Relaxed structures: amorphous SiO2/HfO2 with an oxide layer of 75% Te and 25% Mo

Each slab has the added oxide between SiO2 below and HfO2 above. Learned potentials melted, quenched and relaxed it. DFT then relaxed only its middle, for up to 12 steps.

A slab (Hf24Mo2O114Si24Te6), relaxed in r2SCAN:
170
Lattice="10.5 0 0 0 10.5 0 0 0 30" pbc="T T F"
O 8.543 4.627 5.149
O 1.223 1.496 5.18
O 0.797 4.043 5.173
O 10.306 6.548 5.171
O 5.775 4.204 5.41
O 3.434 2.932 5.464
O 0.224 9.252 5.509
Si 10.056 5 5.653
Si 1.808 2.898 5.789
Si 1.114 0.074 5.961
Si 7.151 4.893 5.973
O 6.842 6.506 6.005
O 2.092 7.518 6.001
O 2.669 10.062 6.015
Si 0.482 7.724 6.053
O 4.549 8.046 6.311
Si 4.738 3.371 6.367
Si 3.081 8.616 6.649
Si 5.918 7.465 6.942
O 5.706 2.26 7.137
O 0.391 0.531 7.33
O 10.038 4.964 7.285
O 1.788 3.089 7.427
O 7.397 4.171 7.42
O 6.677 8.809 7.424
O 8.363 1.619 7.515
O 4.088 4.281 7.563
O 0.072 7.45 7.629
Si 7.131 2.637 7.904
Si 9.507 0.617 8.137
O 5.611 6.534 8.234
O 2.691 8.867 8.214
O 8.942 9.605 8.242
Si 2.647 4.184 8.299
O 1.87 5.605 8.289
Si 0.286 5.98 8.309
Si 7.537 9.067 8.77
O 4.487 0.396 8.897
O 6.565 2.237 9.399
Si 3.327 9.859 9.384
O 7.595 7.651 9.541
O 9.787 1.206 9.594
Si 6.448 6.517 9.66
O 6.87 10.166 9.716
Si 5.791 0.852 9.797
O 2.899 3.782 9.869
O 10.325 5.904 9.856
O 7.227 5.133 10.008
O 2.178 0.248 10.204
O 3.893 8.787 10.445
O 2.795 6.28 10.602
O 9.759 8.923 10.81
O 8.593 3.07 10.963
O 5.521 6.808 10.951
Si 9.503 1.755 11.062
Si 2.73 4.75 11.177
O 5.308 0.904 11.328
Si 7.843 4.435 11.336
Te 2.271 7.924 11.4
Si 0.031 5.713 11.478
O 0.447 2.042 11.697
O 1.211 4.582 11.742
Te 2.114 1.027 11.996
O 9.04 5.328 12.033
O 8.748 0.696 12.07
O 6.612 4.154 12.346
O 3.916 4.473 12.269
O 0.627 6.975 12.303
Si 5.118 7.467 12.378
Te 9.598 9.512 12.478
O 5.772 8.93 12.579
Si 5.11 10.441 12.638
O 3.503 7.509 12.764
O 0.966 10.161 12.754
O 3.502 10.283 12.806
Si 5.313 4.731 13.118
O 5.574 6.308 13.433
O 5.867 0.725 13.803
O 5.24 3.915 14.531
O 7.851 2.954 14.852
Te 9.432 3.84 15.213
Hf 6.269 1.789 15.347
O 0.031 2.342 15.392
O 4.26 1.979 15.802
O 1.616 0.457 15.983
O 8.035 6.649 16.112
O 7.296 0.422 16.257
Te 4.306 3.803 16.303
O 5.441 5.695 16.645
Mo 0.813 1.454 17.047
O 9.264 4.162 17.021
O 9.247 9.24 16.988
O 5.958 8.343 17.084
O 1.71 8.498 17.12
O 5.9 3.253 17.203
Mo 6.745 6.739 17.234
Te 10.489 7.826 17.327
Si 8.332 0.047 17.414
O 1.77 2.921 17.451
O 9.45 1.221 17.578
O 1.211 0.381 18.619
O 7.273 5.26 18.755
O 7.387 10.398 18.76
O 7.406 7.681 18.874
O 4.01 7.762 18.891
O 3.932 2.597 19.038
Hf 9.208 4.068 19.033
O 3.905 5.001 19.038
O 0.472 5.322 18.983
O 4.044 10.265 18.98
O 0.243 8.201 19.142
Hf 2.395 8.999 19.094
Hf 5.698 8.919 19.175
Hf 5.719 3.694 19.354
Hf 2.183 3.757 19.435
O 7.717 2.734 19.466
O 0.119 2.758 19.597
Hf 0.59 1.034 20.522
Hf 7.402 1.027 20.514
Hf 3.964 1.143 20.472
Hf 3.939 6.407 20.484
Hf 7.487 6.486 20.56
Hf 0.351 6.578 20.592
O 2.193 7.557 20.581
O 5.692 7.559 20.731
O 5.684 2.227 20.762
O 2.245 2.272 20.824
O 9.25 0.263 20.911
O 9.11 4.954 20.887
O 2.191 10.206 20.907
O 5.804 10.221 20.893
O 2.197 5.039 21.015
O 5.737 4.992 20.953
O 9.133 7.484 20.967
O 0.453 0.912 22.636
O 3.959 0.909 22.631
O 7.464 0.909 22.631
O 0.463 6.165 22.645
O 3.969 6.164 22.636
O 7.463 6.162 22.64
O 0.46 3.638 22.834
O 3.963 3.635 22.822
O 7.463 3.634 22.831
O 0.458 8.884 22.837
O 3.959 8.884 22.83
O 7.463 8.881 22.832
Hf 2.213 4.754 23.12
Hf 5.713 4.753 23.119
Hf 9.21 4.754 23.126
Hf 2.209 10.001 23.119
Hf 5.711 9.998 23.113
Hf 9.209 10.001 23.12
Hf 0.459 2.166 24.22
Hf 3.961 2.166 24.212
Hf 7.46 2.161 24.217
Hf 0.46 7.417 24.23
Hf 3.962 7.415 24.223
Hf 7.461 7.414 24.226
O 2.209 0.874 24.587
O 5.712 0.87 24.582
O 9.207 0.871 24.593
O 2.214 3.314 24.642
O 5.708 3.312 24.643
O 2.219 6.122 24.595
O 5.712 6.12 24.596
O 9.21 6.121 24.602
O 5.71 8.563 24.646
O 9.208 3.313 24.65
O 2.21 8.566 24.65
O 9.208 8.565 24.654

A slab (Hf24Mo2O114Si24Te6), relaxed in r2SCAN:
170
Lattice="10.5 0 0 0 10.5 0 0 0 30" pbc="T T F"
O 5.078 5.465 5.141
O 4.267 8.167 5.088
O 4.216 2.88 5.216
O 3.462 0.288 5.331
O 9.48 2.924 5.528
O 1.594 2.156 5.61
O 6.843 3.628 5.58
O 1.657 8.867 5.727
Si 5.261 3.991 5.841
Si 5.203 6.975 5.767
Si 3.259 9.254 5.838
Si 3.172 1.799 5.887
O 6.788 7.422 5.869
O 10.28 0.239 5.963
O 8.656 5.58 6.05
O 9.494 8.159 6.099
Si 0.085 1.847 6.159
Si 8.335 3.964 6.155
Si 8.275 7.118 6.531
Si 0.212 9.227 6.45
O 4.516 6.729 7.207
O 3.715 9.208 7.408
O 3.427 1.845 7.498
O 4.916 3.97 7.453
O 8.313 3.641 7.735
O 0.013 2.103 7.761
O 0.502 9.185 8.069
O 8.092 7.309 8.151
Si 3.869 7.798 8.206
Si 4.4 2.756 8.427
Si 9.313 2.744 8.629
O 2.362 7.375 8.634
O 5.733 1.923 8.822
Si 1.101 8.237 9.207
O 8.35 1.639 9.332
O 10.398 7.229 9.515
Si 8.786 7.194 9.593
O 4.625 7.755 9.623
O 10.051 3.713 9.69
O 3.772 3.156 9.864
Si 6.854 1.62 9.994
O 8.526 5.791 10.336
O 8.162 8.448 10.352
O 2.212 1.219 10.487
O 1.434 9.166 10.497
O 6.709 0.132 10.693
O 2.944 5.843 10.783
Si 9.649 4.745 10.867
Si 4.195 6.835 10.894
Si 3.062 2.437 11.144
O 6.801 2.742 11.178
Si 1.433 0.069 11.32
Si 7.452 9.378 11.426
O 0.445 5.501 11.456
O 5.583 6.17 11.467
O 10.474 0.72 11.614
O 2.168 3.576 11.861
Si 1.951 5.171 11.888
O 9.038 3.936 12.085
O 3.991 7.772 12.237
O 3.914 1.738 12.362
O 6.491 8.504 12.397
Si 7.693 3.156 12.504
O 8.565 9.792 12.505
Si 5.505 7.267 12.706
O 2.196 10.321 12.734
Si 9.435 0.599 12.858
O 8.319 1.754 13.075
O 2.203 5.736 13.396
Si 3.413 0.619 13.473
O 6.964 4.04 13.595
O 4.559 10.046 13.835
O 10.262 0.377 14.199
O 5.595 6.654 14.153
O 4.67 3.479 14.612
Te 2.116 7.213 14.647
Te 6.372 10.23 14.589
O 0.179 7.207 14.657
O 3.001 1.303 14.905
O 8.437 5.942 15.098
Hf 6.569 5.254 15.179
O 8.162 10.323 15.71
O 5.779 1.077 15.768
Te 10.181 5.638 15.762
O 5.968 8.81 15.774
O 1.279 9.919 15.987
Mo 9.92 0.111 16.084
Mo 5.217 2.825 16.081
O 2.006 6.167 16.138
O 6.832 3.527 16.36
O 4.686 4.902 16.562
Te 2.501 0.727 16.737
O 10.052 1.685 16.706
O 6.638 6.428 17.058
Te 7.228 8.19 17.202
O 3.798 10.014 17.202
O 4.026 2.466 17.394
O 9.826 6.44 17.389
O 9.801 9.511 17.542
Te 4.548 5.608 18.325
O 6.048 8.554 18.619
O 5.653 4.197 18.985
O 3.143 4.424 19.083
O 5.561 0.979 19.209
O 0.322 4.309 19.206
O 3.192 8.105 19.184
O 3.021 0.939 19.312
O 0.295 1.012 19.299
O 8.305 0.976 19.306
O 8.312 4.342 19.27
O 8.538 7.896 19.3
Hf 4.326 9.746 19.348
Hf 9.536 5.972 19.397
Hf 9.553 9.849 19.532
Hf 4.365 2.578 19.564
Hf 9.653 2.677 19.714
O 0.668 6.441 20.437
O 5.942 6.273 20.511
O 0.667 9.445 20.64
Hf 1.793 4.51 20.701
Hf 6.923 4.488 20.747
Hf 7.003 7.931 20.747
Hf 1.684 0.896 20.794
Hf 6.903 0.92 20.765
Hf 2.082 7.881 20.775
O 5.802 9.58 20.888
O 5.821 2.726 21.009
O 0.601 2.715 21.116
O 3.089 2.744 21.165
O 8.408 6.117 21.207
O 3.15 9.744 21.225
O 8.349 9.714 21.219
O 8.347 2.676 21.262
O 3.033 6.113 21.289
O 1.942 0.937 22.882
O 7.191 0.934 22.883
O 1.942 4.435 22.884
O 7.189 4.436 22.884
O 1.941 7.936 22.882
O 7.192 7.932 22.882
O 4.469 0.936 23.083
O 9.721 0.933 23.082
O 4.469 4.439 23.083
O 9.719 4.43 23.083
O 4.47 7.936 23.081
O 9.72 7.933 23.08
Hf 3.359 2.687 23.367
Hf 8.608 2.682 23.368
Hf 3.358 6.188 23.368
Hf 8.609 6.183 23.367
Hf 3.359 9.685 23.367
Hf 8.61 9.684 23.367
Hf 0.697 0.931 24.47
Hf 5.944 0.934 24.47
Hf 0.695 4.431 24.47
Hf 5.944 4.436 24.471
Hf 0.694 7.932 24.469
Hf 5.947 7.934 24.469
O 1.993 2.683 24.84
O 7.239 2.684 24.839
O 1.993 6.186 24.841
O 7.243 6.187 24.842
O 1.993 9.684 24.84
O 7.242 9.687 24.839
O 4.799 2.688 24.895
O 10.051 2.681 24.895
O 4.802 6.188 24.894
O 10.052 6.182 24.892
O 4.801 9.684 24.894
O 10.051 9.682 24.894

A slab (Hf24Mo2O114Si24Te6), relaxed in r2SCAN:
170
Lattice="10.5 0 0 0 10.5 0 0 0 30" pbc="T T F"
O 6.141 0.869 5.112
O 4.824 8.987 5.233
O 6.362 3.542 5.339
O 5.346 5.989 5.29
O 8.602 1.873 5.399
O 3.577 0.885 5.732
Si 7.016 2.098 5.739
Si 4.957 0.007 5.84
O 0.947 1.643 5.873
O 10.083 3.88 5.862
O 9.335 6.486 5.923
Si 5.143 7.518 5.9
O 1.465 5.712 5.966
Si 9.977 2.309 6.208
Si 5.979 4.816 6.269
Si 10.425 5.354 6.418
O 6.708 7.78 6.38
O 1.809 9.721 6.525
Si 2.174 0.802 6.553
Si 7.979 6.825 6.798
O 3.753 7.246 6.763
O 7.331 5.355 6.988
Si 2.366 6.455 7.117
O 6.782 2.084 7.352
O 5.356 10.391 7.438
O 5.014 4.557 7.549
O 1.222 7.476 7.662
O 9.706 1.882 7.754
Si 1.21 9.049 7.872
O 10.347 5.186 8.034
O 2.41 1.189 8.149
O 8.545 7.534 8.118
O 10.334 9.829 8.148
Si 6.513 0.741 8.209
O 2.702 5.34 8.244
O 7.905 10.429 8.227
Si 9.359 0.531 8.589
Si 4.13 4.897 8.865
O 2.186 9.312 9.147
Si 2.537 0.338 9.548
Si 0.174 5.315 9.59
O 4.567 6.198 9.704
Si 8.399 7.155 9.733
O 6.22 1.112 9.758
O 4.026 3.595 9.784
O 9.438 1.042 10.12
O 0.657 3.886 10.187
O 9.258 5.852 10.166
O 6.947 6.655 10.221
O 3.925 0.303 10.341
O 1.222 6.389 10.252
O 1.488 0.892 10.623
O 8.909 8.461 10.57
Si 5.254 0.895 11.036
Si 5.57 6.281 10.971
Si 0.038 1.042 11.309
Si 4.193 3.63 11.4
O 4.953 2.285 11.826
Si 1.073 3.709 11.76
O 5.235 4.848 11.754
Si 1.213 6.554 11.874
O 2.69 3.597 12.003
Si 9.53 8.772 12.05
O 5.398 7.398 12.087
O 0.224 2.394 12.214
O 10.116 10.275 12.211
O 0.284 7.786 12.305
O 5.794 10.479 12.255
O 2.72 6.763 12.385
O 0.671 5.116 12.496
Te 3.92 8.114 13.154
O 8.373 8.563 13.156
Te 5.658 0.431 14.228
O 7.514 0.876 14.197
O 5.522 9.074 14.444
O 4.205 6.713 14.523
O 9.448 6.688 14.453
Si 8.2 7.731 14.529
O 6.898 6.786 14.569
O 2.603 8.817 14.606
Te 5.606 5.433 14.945
O 9.405 3.069 15.019
O 3.925 3.809 15.243
Mo 8.217 1.992 15.616
Te 0.016 5.837 15.736
O 8.119 8.72 15.823
O 6.875 2.954 16.088
O 0.721 7.6 16.165
O 6.019 0.133 16.434
Te 2.512 8.326 16.401
Mo 3.173 3.775 16.831
O 5.421 5.741 16.755
O 8.914 1.017 16.93
Te 6.419 8.806 16.853
O 2.203 2.377 16.989
O 9.171 5.771 16.967
O 2.144 10.042 16.963
O 2.153 5.25 17.075
O 4.229 3.832 18.304
O 4.619 9.114 18.394
O 7.308 9.537 18.436
O 7.351 4.409 18.747
O 7.257 6.938 18.747
O 0.175 9.768 18.747
Hf 1.856 0.491 18.778
O 0.241 1.758 18.796
O 3.816 1.29 18.899
O 7.222 1.575 18.946
O 0.25 4.498 18.856
Hf 5.66 5.583 18.933
O 3.764 6.562 18.92
O 0.3 7.013 18.88
Hf 9.063 0.512 18.997
Hf 5.581 0.347 19.129
Hf 9.022 5.621 19.078
Hf 1.875 5.754 19.189
O 2.26 9.417 20.047
Hf 3.941 8.201 20.193
Hf 3.824 2.852 20.309
Hf 0.292 3.075 20.319
Hf 7.283 3.075 20.312
Hf 7.324 8.255 20.317
Hf 0.299 8.422 20.273
O 2.229 4.168 20.359
O 5.461 4.18 20.433
O 8.934 9.492 20.452
O 9.02 4.198 20.598
O 5.645 9.487 20.625
O 2.01 1.662 20.71
O 9.084 1.691 20.73
O 5.608 6.889 20.695
O 9.023 6.944 20.73
O 5.521 1.662 20.792
O 2.03 7.008 20.793
O 0.306 2.83 22.42
O 3.8 2.832 22.418
O 7.308 2.829 22.417
O 0.305 8.079 22.415
O 3.8 8.082 22.415
O 7.308 8.08 22.412
O 0.309 0.303 22.61
O 3.808 0.307 22.609
O 7.309 0.305 22.611
O 0.311 5.552 22.611
O 3.808 5.555 22.61
O 7.31 5.553 22.605
Hf 2.058 1.424 22.902
Hf 5.559 1.422 22.901
Hf 9.06 1.421 22.902
Hf 2.058 6.673 22.901
Hf 5.56 6.671 22.896
Hf 9.061 6.67 22.898
Hf 0.309 4.086 24.004
Hf 3.808 4.089 24.001
Hf 7.31 4.088 23.997
Hf 0.308 9.335 24
Hf 3.808 9.338 23.999
Hf 7.309 9.334 23.998
O 2.057 2.796 24.374
O 5.558 2.797 24.369
O 9.059 2.794 24.373
O 2.061 5.239 24.431
O 5.561 5.237 24.425
O 9.058 5.237 24.427
O 2.056 8.046 24.37
O 5.559 8.045 24.364
O 9.058 8.043 24.367
O 2.059 10.488 24.429
O 5.558 10.486 24.428
O 9.059 10.484 24.429

A slab (Hf24Mo2O114Si24Te6), relaxed in r2SCAN:
170
Lattice="10.5 0 0 0 10.5 0 0 0 30" pbc="T T F"
O 1.266 4.502 5.128
O 0.423 7.21 5.236
O 9.204 5.132 5.305
O 2.024 1.841 5.453
O 6.231 4.824 5.493
O 1.295 9.807 5.521
O 7.524 7.031 5.561
O 6.347 9.361 5.642
Si 0.225 5.643 5.692
O 9.134 9.117 5.676
O 3.734 3.728 5.837
Si 7.704 5.474 5.899
Si 2.143 3.384 5.957
Si 0.193 8.676 5.961
O 3.873 10.435 6.045
Si 7.675 8.526 6.123
Si 2.305 0.413 6.187
Si 4.957 4.532 6.521
Si 5.14 9.681 6.718
O 4.251 5.845 7.16
O 0.579 5.734 7.286
O 7.866 5.01 7.448
O 1.551 3.405 7.499
O 4.654 8.32 7.457
O 0.396 8.59 7.553
O 5.615 3.677 7.738
O 7.579 8.41 7.748
O 2.048 0.667 7.77
O 5.914 10.472 7.92
O 7.849 2.363 8.187
Si 4.088 7.032 8.247
Si 7.139 3.821 8.267
Si 1.022 4.642 8.411
O 2.556 7.418 8.597
Si 7.001 9.549 8.743
Si 1.189 8.236 8.901
O 8.204 0.023 9.159
Si 2.004 0.666 9.386
O 10.208 4.699 9.395
Si 7.679 1.491 9.533
O 2.218 4.832 9.512
O 4.833 6.565 9.606
O 1.66 9.593 9.693
O 7.153 4.246 9.817
O 0.168 7.365 9.796
O 3.393 1.449 9.879
O 6.11 1.494 9.972
O 0.867 1.585 10.129
O 6.551 8.801 10.11
Si 10.176 5.979 10.45
Si 4.731 1.123 10.731
O 8.57 1.992 10.737
O 4.47 10.031 10.894
O 8.655 6.127 10.974
Si 2.129 4.801 11.158
Si 7.523 4.982 11.189
Si 4.807 6.331 11.219
Si 5.655 9.084 11.431
O 0.776 5.599 11.588
Si 1.082 1.984 11.714
O 3.488 5.515 11.673
O 6.118 5.534 11.744
O 2.039 3.306 11.762
O 4.933 7.755 11.955
O 1.821 0.675 12.306
O 5.067 1.653 12.263
Si 8.648 2.446 12.265
O 8.127 3.984 12.315
O 10.227 2.297 12.568
O 6.402 9.896 12.611
O 7.641 1.605 13.206
Si 6.166 0.882 13.296
Te 2.979 0.041 13.723
O 2.111 8.873 13.915
O 4.36 6.564 14.58
O 1.417 5.021 14.749
O 5.604 0.863 14.781
Te 4.35 4.771 14.827
O 2.035 1.062 14.942
Te 7.836 5.437 15.056
O 6.117 4.589 15.573
O 4.143 9.275 15.603
O 8.859 4.089 15.652
Te 2.68 8.063 15.711
O 7.725 10.086 15.93
Te 8.477 1.261 16.172
Mo 1.478 4.706 16.428
O 7.911 6.755 16.396
O 3.414 4.68 16.509
O 1.083 3.019 16.605
O 1.616 9.333 16.579
Hf 5.617 10.326 16.721
Hf 1.691 0.813 16.939
O 0.413 5.948 17.179
O 3.64 0.983 17.32
O 10.065 0.951 17.253
O 6.941 1.519 17.31
O 6.217 8.604 17.5
O 3.625 7.293 17.59
Te 7.185 7.114 18.219
O 8.84 8.001 18.637
O 2.095 5.132 18.861
O 1.5 10.469 18.95
O 5.343 0.096 18.965
O 1.738 2.386 19.022
O 8.745 5.431 19.003
O 5.234 2.688 19.119
O 8.694 2.675 19.069
O 4.918 5.554 19.055
Mo 3.39 6.515 19.166
Hf 10.359 6.624 19.205
O 8.618 0.182 19.253
O 1.673 7.605 19.264
Hf 3.609 1.492 19.374
Hf 7.001 1.555 19.444
Hf 10.331 1.435 19.459
O 6.849 8.191 20.241
O 3.808 8.003 20.298
Hf 8.646 4.153 20.532
Hf 1.604 9.227 20.5
Hf 8.605 9.224 20.542
Hf 1.75 3.945 20.571
Hf 5.273 4.162 20.596
Hf 5.277 9.362 20.596
O 10.303 8.149 20.685
O 10.463 2.929 20.822
O 3.442 0.083 20.923
O 3.474 2.918 20.863
O 6.963 2.924 20.902
O 0.057 5.449 20.892
O 10.498 0.141 21.039
O 3.348 5.473 21.032
O 6.876 0.175 21.081
O 6.911 5.38 21.051
O 1.69 4.27 22.672
O 5.194 4.261 22.675
O 8.69 4.265 22.672
O 1.685 9.516 22.672
O 5.192 9.512 22.677
O 8.682 9.515 22.675
O 1.691 1.54 22.873
O 5.191 1.537 22.88
O 8.688 1.54 22.876
O 1.688 6.792 22.857
O 5.188 6.786 22.865
O 8.686 6.79 22.862
Hf 10.437 5.675 23.15
Hf 3.438 0.426 23.167
Hf 6.939 0.423 23.168
Hf 10.438 0.426 23.161
Hf 3.436 5.673 23.155
Hf 6.938 5.67 23.155
Hf 1.691 3.011 24.258
Hf 5.192 3.008 24.262
Hf 8.692 3.011 24.26
Hf 1.687 8.256 24.251
Hf 5.189 8.253 24.255
Hf 8.687 8.254 24.254
O 3.438 4.299 24.627
O 6.942 4.298 24.63
O 10.44 4.3 24.623
O 3.433 9.544 24.63
O 6.936 9.542 24.635
O 10.433 9.545 24.626
O 3.44 1.859 24.694
O 6.942 1.857 24.696
O 10.442 1.86 24.689
O 3.435 7.104 24.681
O 6.937 7.102 24.682
O 10.438 7.104 24.677

A slab (Hf24Mo2O114Si24Te6), relaxed in r2SCAN:
170
Lattice="10.5 0 0 0 10.5 0 0 0 30" pbc="T T F"
O 4.432 2.27 5.06
O 1.666 3.479 5.177
O 6.175 0.134 5.345
O 9.395 3.806 5.404
O 7.003 2.709 5.478
O 8.606 9.774 5.729
Si 5.783 1.675 5.787
Si 3.135 2.977 5.793
O 7.207 5.324 6.02
O 6.801 7.912 6.002
Si 0.353 3.848 6.128
Si 7.929 3.869 6.131
O 0.163 8.031 6.052
Si 7.053 9.508 6.172
O 0.58 0.2 6.285
O 3.737 4.37 6.358
O 2.503 6.864 6.505
Si 10.016 9.482 6.468
O 0.433 5.36 6.745
O 2.725 1.775 6.798
Si 6.63 6.561 6.907
Si 0.928 6.899 6.958
Si 3.577 5.791 7.104
O 5.041 6.431 7.196
Si 1.262 1.297 7.288
O 0.365 2.667 7.275
O 5.627 1.62 7.422
O 8.175 3.65 7.717
O 6.676 9.743 7.744
O 9.646 9.429 8.037
O 7.392 6.573 8.352
Si 6.426 0.661 8.479
O 2.892 5.455 8.535
O 0.65 7.372 8.513
O 1.536 0.612 8.717
O 7.923 1.244 8.742
Si 7.945 2.837 9.076
Si 10.274 8.526 9.221
O 6.437 3.286 9.476
O 5.579 0.217 9.77
O 2.768 9.157 9.835
Si 7.819 6.865 9.914
O 9.098 7.796 10.001
Te 4.553 8.683 9.964
Si 3.272 5.463 10.101
Si 1.828 0.062 10.204
O 4.019 4.017 10.239
O 8.9 3.106 10.366
O 0.509 9.383 10.362
O 3.156 1.03 10.554
O 4.062 6.806 10.552
Si 5.42 3.424 10.691
O 8.265 5.54 10.717
O 6.743 7.747 10.802
O 1.97 5.271 11.031
O 0.973 0.794 11.506
O 5.41 2.044 11.536
Si 8.86 4.273 11.511
O 8.848 10.09 11.537
Si 4.32 0.788 11.6
O 5.949 4.624 11.659
O 4.579 9.601 11.731
O 10.332 4.436 12.159
Te 7.237 9.284 12.181
Si 10.337 10.367 12.167
Si 1.419 4.613 12.371
O 2.009 3.163 12.841
O 8.008 3.911 12.879
O 3.761 1.161 13.125
O 0.343 9.178 13.157
O 8.094 7.981 13.265
O 9.732 0.942 13.397
Mo 6.205 4.444 13.485
O 4.432 3.812 13.564
O 1.773 5.581 13.618
Si 3.318 2.615 13.664
O 6.174 6.035 14.032
O 6.779 9.905 14.25
Te 9.999 2.316 14.575
Si 0.161 8.737 14.7
O 0.089 7.126 14.831
O 6.577 3.513 15.039
Si 1.233 6.013 15.064
O 2.976 2.538 15.231
Te 7.556 8.521 15.206
O 9.29 9.316 15.413
O 1.397 9.221 15.606
O 0.607 1.324 15.819
O 0.503 4.746 15.78
O 8.661 1.752 15.859
O 2.426 6.609 16.011
O 4.662 8.767 16.237
O 5.757 1.274 16.591
Hf 7.057 2.788 16.791
Hf 2.709 8.502 16.828
Hf 2.321 1.838 16.94
O 8.426 4.455 16.921
O 7.004 9.564 16.972
O 3.302 0.131 17.095
Te 4.23 4.81 17.108
Mo 5.326 10.102 17.322
Hf 9.794 1.123 17.604
Te 10.119 4.824 17.592
O 0.219 3.069 17.738
O 3.018 3.568 17.844
O 5.626 3.763 17.987
O 4.361 6.215 18.321
O 1.159 0.944 18.479
O 8.195 2.129 18.489
O 1.734 8.055 18.467
O 9.145 10.063 18.474
O 4.95 9.127 18.843
O 5.103 1.092 18.995
O 8.359 7.407 19.082
O 9.401 4.491 19.671
Hf 5.116 2.95 20.006
Hf 8.723 9.083 20.087
Hf 8.429 2.831 20.343
O 6.89 4.398 20.294
O 4.01 4.461 20.395
Hf 8.331 6.025 20.447
Hf 4.832 6.178 20.412
Hf 1.527 8.192 20.384
Hf 1.516 0.854 20.481
O 2.863 9.791 20.535
Hf 5.016 10.326 20.534
O 6.912 9.743 20.579
O 0.228 9.757 20.564
O 3.398 1.839 20.875
O 10.205 1.999 20.902
O 10.108 7.288 20.943
O 6.628 1.972 20.984
O 6.608 6.997 21.01
O 3.251 7.209 20.962
O 1.472 0.603 22.6
O 4.974 0.606 22.6
O 8.48 0.602 22.601
O 1.471 5.852 22.601
O 4.97 5.855 22.599
O 8.48 5.854 22.601
O 1.472 3.131 22.797
O 4.968 3.134 22.793
O 8.469 3.131 22.798
O 1.468 8.38 22.8
O 4.968 8.382 22.797
O 8.466 8.38 22.799
Hf 3.22 2.019 23.084
Hf 6.718 2.021 23.085
Hf 10.22 2.018 23.084
Hf 3.217 7.27 23.086
Hf 6.716 7.269 23.087
Hf 10.218 7.268 23.087
Hf 1.471 4.604 24.185
Hf 4.969 4.605 24.184
Hf 8.472 4.604 24.185
Hf 1.469 9.855 24.186
Hf 4.969 9.855 24.185
Hf 8.469 9.854 24.186
O 3.219 0.65 24.557
O 6.721 0.649 24.555
O 10.221 0.648 24.558
O 3.221 3.458 24.61
O 6.717 3.459 24.61
O 10.221 3.458 24.608
O 3.219 5.9 24.558
O 6.72 5.898 24.556
O 10.222 5.899 24.56
O 3.22 8.71 24.611
O 6.715 8.708 24.613
O 10.217 8.708 24.61
